Relaxed surfaces of TlGa11Sb12 (P3m1)

Miller indices refer to the conventional cell with roughly a = 8.7 Å, c = 10.7 Å. A slab's termination, or an adsorbate's site, needn't be the most stable one. Unless it was free, the lattice is the bulk crystal's, which may come from another functional.

A (01-12) slab (33 Ga, 36 Sb and 3 Tl atoms), relaxed in r2SCAN+rVV10 with the first 24 atoms held:
72
Lattice="8.693 0 0 0 18.4416 0 0 0 25.4324" pbc="T T F"
Ga 0 12.293 11.547
Ga 4.346 0.028 11.556
Sb 2.072 4.528 11.611
Sb 6.621 4.528 11.611
Ga 0 6.147 11.597
Tl 4.346 6.161 11.576
Sb 2.171 10.752 11.601
Sb 6.522 10.752 11.601
Ga 4.346 12.268 11.633
Sb 2.19 16.929 11.578
Sb 6.503 16.929 11.578
Ga 0 18.437 11.641
Sb 0 13.937 13.62
Sb 4.346 1.537 13.735
Sb 0 7.698 13.749
Ga 2.199 15.402 13.746
Ga 6.494 15.402 13.746
Sb 0 1.494 13.829
Ga 2.154 3.041 13.795
Ga 6.539 3.041 13.795
Ga 2.173 9.22 13.769
Ga 6.52 9.22 13.769
Sb 4.346 13.829 13.778
Sb 4.346 7.744 13.885
Sb 2.35 16.521 6.945
Sb 6.343 16.521 6.945
Sb 2.159 10.641 7.003
Sb 6.534 10.641 7.003
Sb 2.17 4.44 7.06
Sb 6.523 4.44 7.06
Tl 0 17.912 7.629
Ga 0 11.937 7.739
Ga 0 5.726 7.797
Ga 4.346 5.735 7.779
Ga 4.346 11.891 7.783
Ga 4.346 17.974 7.763
Sb 4.346 7.857 9.286
Ga 2.143 9.331 9.336
Ga 6.55 9.331 9.336
Sb 4.346 1.58 9.411
Ga 2.152 3.102 9.367
Ga 6.541 3.102 9.367
Sb 0 13.914 9.441
Ga 2.205 15.416 9.375
Ga 6.488 15.416 9.375
Sb 0 1.575 9.51
Sb 0 7.748 9.455
Sb 4.346 13.85 9.518
Sb 2.168 4.658 15.903
Sb 6.525 4.658 15.903
Sb 2.243 10.745 15.943
Sb 6.45 10.745 15.943
Sb 2.18 16.937 15.905
Sb 6.513 16.937 15.905
Ga 0 0.014 16.032
Ga 4.346 0.046 15.952
Ga 0 6.206 15.967
Ga 4.346 12.341 15.999
Ga 4.346 6.183 16.051
Tl 0 12.493 16.108
Ga 2.166 2.631 17.563
Ga 6.527 2.631 17.563
Ga 2.204 8.729 17.611
Ga 6.489 8.729 17.611
Ga 2.183 14.997 17.671
Ga 6.51 14.997 17.671
Sb 4.346 1.345 18.289
Sb 0 1.354 18.345
Sb 0 7.469 18.322
Sb 4.346 13.635 18.339
Sb 4.346 7.426 18.419
Sb 0 13.898 18.643

A (01-12) slab (33 Ga, 36 Sb and 3 Tl atoms), relaxed in r2SCAN+rVV10 with the first 24 atoms held:
72
Lattice="8.693 0 0 0 18.4416 0 0 0 25.4621" pbc="T T F"
Sb 4.346 7.79 11.547
Sb 4.346 1.551 11.677
Ga 2.174 3.073 11.697
Ga 6.519 3.073 11.697
Sb 0 7.682 11.705
Ga 2.148 9.255 11.673
Ga 6.545 9.255 11.673
Sb 0 13.832 11.662
Ga 2.192 15.336 11.722
Ga 6.501 15.336 11.722
Sb 0 1.598 11.813
Sb 4.346 13.789 11.756
Ga 4.346 0.028 13.83
Ga 0 12.293 13.821
Sb 2.072 4.528 13.885
Sb 6.621 4.528 13.885
Ga 0 6.147 13.871
Tl 4.346 6.161 13.85
Sb 2.171 10.752 13.876
Sb 6.522 10.752 13.876
Ga 4.346 12.268 13.907
Sb 2.19 16.929 13.853
Sb 6.503 16.929 13.853
Ga 0 18.437 13.915
Sb 0 1.57 6.866
Sb 4.346 1.367 7.149
Sb 0 7.512 7.147
Sb 4.346 7.531 7.088
Sb 4.346 13.518 7.1
Sb 0 13.66 7.069
Ga 2.169 2.705 7.826
Ga 6.524 2.705 7.826
Ga 2.214 14.867 7.837
Ga 6.479 14.867 7.837
Ga 2.176 8.799 7.885
Ga 6.517 8.799 7.885
Tl 0 0.099 9.366
Ga 4.346 6.203 9.411
Ga 0 12.39 9.415
Ga 4.346 0.043 9.466
Ga 0 6.21 9.482
Sb 2.152 10.832 9.544
Sb 6.541 10.832 9.544
Ga 4.346 12.34 9.505
Sb 2.278 16.847 9.539
Sb 6.415 16.847 9.539
Sb 2.17 4.668 9.569
Sb 6.523 4.668 9.569
Sb 0 13.972 15.876
Sb 4.346 1.574 15.997
Sb 0 7.745 16.02
Sb 4.346 13.864 16.022
Sb 0 1.525 16.083
Ga 2.154 3.083 16.119
Ga 6.539 3.083 16.119
Sb 4.346 7.838 16.14
Ga 2.154 9.319 16.143
Ga 6.539 9.319 16.143
Ga 2.194 15.444 16.063
Ga 6.499 15.444 16.063
Ga 0 5.711 17.669
Ga 4.346 5.74 17.676
Ga 4.346 11.864 17.717
Ga 0 17.937 17.723
Ga 4.346 17.994 17.67
Tl 0 11.949 17.841
Sb 2.179 4.439 18.416
Sb 6.514 4.439 18.416
Sb 2.195 16.676 18.434
Sb 6.498 16.676 18.434
Sb 2.298 10.492 18.544
Sb 6.395 10.492 18.544

A (11-20) slab (33 Ga, 36 Sb and 3 Tl atoms), relaxed in r2SCAN+rVV10 with the first 24 atoms held:
72
Lattice="10.6485 0 0 0 15.0567 0 0 0 25.3672" pbc="T T F"
Ga 0 0.001 11.546
Sb 2.655 0.003 11.546
Ga 7.149 2.509 11.546
Sb 9.786 2.509 11.546
Ga 3.589 4.989 11.546
Sb 6.241 4.999 11.546
Tl 0.025 7.528 11.546
Sb 2.846 7.528 11.546
Ga 7.061 10.06 11.546
Sb 9.702 10.154 11.546
Ga 3.505 12.547 11.546
Sb 6.139 12.547 11.546
Sb 9.702 13.744 13.619
Ga 3.589 1.269 13.694
Sb 6.241 1.265 13.703
Ga 0 3.764 13.719
Sb 2.655 3.763 13.717
Ga 7.061 6.263 13.739
Ga 3.589 8.798 13.745
Sb 6.241 8.793 13.737
Ga 0 11.292 13.72
Sb 2.655 11.291 13.722
Ga 7.061 13.791 13.701
Sb 9.702 6.215 13.821
Sb 3.056 0.143 6.917
Sb 9.76 2.88 6.862
Sb 6.22 5.172 6.96
Sb 2.752 7.674 7.003
Sb 9.909 10.182 6.976
Sb 6.375 12.666 6.992
Tl 0.287 0.388 7.508
Ga 7.279 2.892 7.715
Ga 3.737 5.364 7.749
Ga 0.239 7.866 7.729
Ga 7.414 10.376 7.734
Ga 3.874 12.856 7.746
Ga 3.552 1.198 9.324
Ga 10.594 3.68 9.277
Ga 7.018 6.209 9.292
Sb 9.669 6.158 9.262
Ga 3.565 8.761 9.301
Ga 10.604 11.274 9.312
Ga 7.059 13.743 9.343
Sb 6.214 1.219 9.427
Sb 2.612 3.7 9.415
Sb 6.22 8.748 9.391
Sb 2.623 11.256 9.405
Sb 9.709 13.759 9.436
Ga 7.038 2.492 15.942
Sb 9.687 2.582 15.889
Sb 6.138 4.993 15.878
Sb 2.618 7.492 15.853
Sb 9.751 9.999 15.855
Ga 3.562 12.482 15.939
Sb 6.219 12.496 15.856
Sb 2.775 15.013 15.861
Ga 3.486 4.979 15.95
Ga 10.608 7.484 15.984
Ga 7.102 9.993 15.953
Tl 10.568 14.93 16.087
Ga 3.867 1.626 17.548
Ga 7.34 6.636 17.54
Ga 3.794 9.146 17.514
Ga 0.241 4.182 17.569
Ga 0.22 11.588 17.617
Ga 7.328 14.094 17.62
Sb 6.38 1.413 18.299
Sb 2.765 3.913 18.292
Sb 9.85 6.475 18.345
Sb 6.306 8.941 18.279
Sb 2.772 11.45 18.275
Sb 9.743 13.746 18.601

A (10-10) slab (22 Ga, 24 Sb and 2 Tl atoms), relaxed in r2SCAN+rVV10 with the first 16 atoms held:
48
Lattice="8.693 0 0 0 10.6485 0 0 0 28.2167" pbc="T T F"
Ga 0 0 12.22
Tl 4.346 0.025 12.219
Sb 0 2.655 12.222
Sb 4.346 2.846 12.219
Ga 2.148 3.589 13.488
Ga 6.545 3.589 13.488
Sb 2.156 6.241 13.483
Sb 6.537 6.241 13.483
Ga 0 7.149 14.728
Sb 0 9.786 14.728
Ga 4.346 7.061 14.751
Sb 4.346 9.702 14.845
Ga 2.173 0 15.983
Ga 6.52 0 15.983
Sb 2.171 2.655 15.982
Sb 6.522 2.655 15.982
Sb 0 9.986 6.787
Sb 4.346 10.04 6.851
Ga 0 7.849 8.068
Ga 4.346 7.898 8.092
Sb 2.167 2.726 8.157
Sb 6.526 2.726 8.157
Ga 2.139 0.074 8.348
Ga 6.554 0.074 8.348
Ga 0 3.201 9.595
Ga 4.346 3.243 9.575
Sb 0 5.982 9.825
Sb 4.346 6.045 9.85
Sb 2.063 9.75 10.834
Sb 6.63 9.75 10.834
Ga 2.143 7.119 10.999
Ga 6.55 7.119 10.999
Ga 4.346 3.535 17.186
Ga 0 3.572 17.229
Sb 4.346 6.173 17.165
Sb 0 6.23 17.283
Ga 2.258 7.107 18.474
Ga 6.435 7.107 18.474
Sb 1.967 9.765 18.515
Sb 6.726 9.765 18.515
Ga 4.346 10.619 19.006
Sb 4.346 2.552 19.701
Sb 0 2.743 19.786
Ga 2.234 4.048 20.303
Ga 6.459 4.048 20.303
Tl 0 10.348 20.932
Sb 2.886 6.441 21.031
Sb 5.806 6.441 21.031
